Relaxed surfaces of La3V2N6 (I4/mmm)

Miller indices refer to the conventional cell with roughly a = 3.9 Å, c = 20.2 Å. A slab's termination, or an adsorbate's site, needn't be the most stable one. Unless it was free, the lattice is the bulk crystal's, which may come from another functional.

A (103) slab (9 La, 18 N and 6 V atoms), relaxed in RPBE:
33
Lattice="3.9383 0 0 -1.9691 11.6926 0 0 0 25.6278" pbc="T T F"
N 0 0.79 8.037
La 0 3.268 7.993
V 1.969 0.786 8.606
N 0 8.25 8.638
La 1.969 9.523 9.243
N 1.969 2.551 9.256
N 0 5.19 9.325
V 0 6.993 9.824
N 0 11.426 9.972
N 1.969 7.195 10.33
La 1.969 4.705 10.858
La 0 1.095 11.286
N 1.969 10.282 11.693
N 0 6.126 12.159
V 0 10.455 12.151
N 0 3.278 12.713
La 1.969 7.713 12.814
N 1.969 0.455 12.915
V 0 4.971 13.477
N 0 9.301 13.469
N 1.969 5.144 13.935
La 1.969 2.638 14.342
La 1.969 10.722 14.77
N 1.969 8.231 15.298
N 0 4 15.656
V 0 8.434 15.803
N 0 10.236 16.303
N 0 1.182 16.372
La 1.969 5.903 16.385
V 0 2.948 17.022
N 0 7.176 16.99
La 1.969 0.466 17.634
N 1.969 2.944 17.591

A (103) slab with O added as an adsorbate (18 La, 36 N, 1 O and 12 V atoms), relaxed in RPBE with the first 34 atoms held:
67
Lattice="7.8765 0 0 -1.9691 11.6926 0 0 0 25.6278" pbc="T T F"
La 0 3.268 6.743
La 3.938 3.268 6.743
N 0 0.79 6.787
N 3.938 0.79 6.787
V 1.969 0.786 7.356
V 5.907 0.786 7.356
N 0 8.25 7.388
N 3.938 8.25 7.388
N 1.969 2.551 8.006
N 5.907 2.551 8.006
La 1.969 9.523 7.993
La 5.907 9.523 7.993
N 0 5.19 8.075
N 3.938 5.19 8.075
V 0 6.993 8.574
V 3.938 6.993 8.574
N 0 11.426 8.722
N 3.938 11.426 8.722
N 1.969 7.195 9.08
N 5.907 7.195 9.08
La 1.969 4.705 9.608
La 5.907 4.705 9.608
La 0 1.095 10.036
La 3.938 1.095 10.036
N 1.969 10.282 10.443
N 5.907 10.282 10.443
N 0 6.126 10.909
N 3.938 6.126 10.909
V 0 10.455 10.901
V 3.938 10.455 10.901
N 0 3.278 11.463
N 3.938 3.278 11.463
La 1.969 7.713 11.564
La 5.907 7.713 11.564
N 1.96 0.451 11.659
N 5.893 0.452 11.658
V -0.054 4.948 12.228
V 3.883 4.949 12.226
N -0.005 9.305 12.22
N 3.93 9.305 12.22
N 2.012 5.147 12.679
N 5.948 5.146 12.677
La 1.926 2.614 13.142
La 5.871 2.611 13.126
La 2 10.743 13.509
La 5.943 10.757 13.547
N 1.94 8.227 14.028
N 5.88 8.23 14.029
N 0.054 4.101 14.387
N 4 4.094 14.384
V 0.078 8.467 14.554
V 4.015 8.465 14.551
N 0.071 1.333 14.882
N 4 1.289 14.913
N 0.041 10.224 15.047
N 3.981 10.222 15.046
La 1.993 5.926 15.159
La 5.938 5.923 15.154
V -0.042 2.928 15.676
V 3.911 2.955 15.688
N 0.016 7.197 15.736
N 3.955 7.19 15.728
N 2.154 2.979 16.289
N 6.061 2.966 16.3
La 2.184 0.422 16.597
La 5.799 0.422 16.591
O 3.991 0.162 17.737

A (103) slab (18 La, 36 N and 12 V atoms), relaxed in RPBE with the first 34 atoms held:
66
Lattice="7.8765 0 0 -1.9691 11.6926 0 0 0 25.6278" pbc="T T F"
La 0 3.268 6.743
La 3.938 3.268 6.743
N 0 0.79 6.787
N 3.938 0.79 6.787
V 1.969 0.786 7.356
V 5.907 0.786 7.356
N 0 8.25 7.388
N 3.938 8.25 7.388
N 1.969 2.551 8.006
N 5.907 2.551 8.006
La 1.969 9.523 7.993
La 5.907 9.523 7.993
N 0 5.19 8.075
N 3.938 5.19 8.075
V 0 6.993 8.574
V 3.938 6.993 8.574
N 0 11.426 8.722
N 3.938 11.426 8.722
N 1.969 7.195 9.08
N 5.907 7.195 9.08
La 1.969 4.705 9.608
La 5.907 4.705 9.608
La 0 1.095 10.036
La 3.938 1.095 10.036
N 1.969 10.282 10.443
N 5.907 10.282 10.443
N 0 6.126 10.909
N 3.938 6.126 10.909
V 0 10.455 10.901
V 3.938 10.455 10.901
N 0 3.278 11.463
N 3.938 3.278 11.463
La 1.969 7.713 11.564
La 5.907 7.713 11.564
N 1.961 0.456 11.666
N 5.9 0.456 11.666
V 0.002 4.974 12.228
V 3.94 4.974 12.228
N -0.011 9.302 12.222
N 3.928 9.302 12.222
N 1.97 5.146 12.684
N 5.908 5.146 12.684
La 1.955 2.642 13.082
La 5.894 2.642 13.081
La 2.002 10.729 13.517
La 5.941 10.73 13.516
N 1.931 8.23 14.048
N 5.87 8.23 14.049
N 0.024 3.998 14.418
N 3.963 3.996 14.415
V 0.08 8.435 14.552
V 4.02 8.435 14.552
N 0.05 1.172 15.134
N 3.989 1.171 15.136
La 1.992 5.904 15.133
La 5.93 5.903 15.134
N 0.04 10.242 15.051
N 3.978 10.242 15.051
N 0.016 7.173 15.736
N 3.955 7.174 15.736
V -0.033 2.933 15.779
V 3.906 2.933 15.779
La 2 0.441 16.398
La 5.939 0.441 16.397
N 2.108 2.93 16.373
N 6.044 2.931 16.373
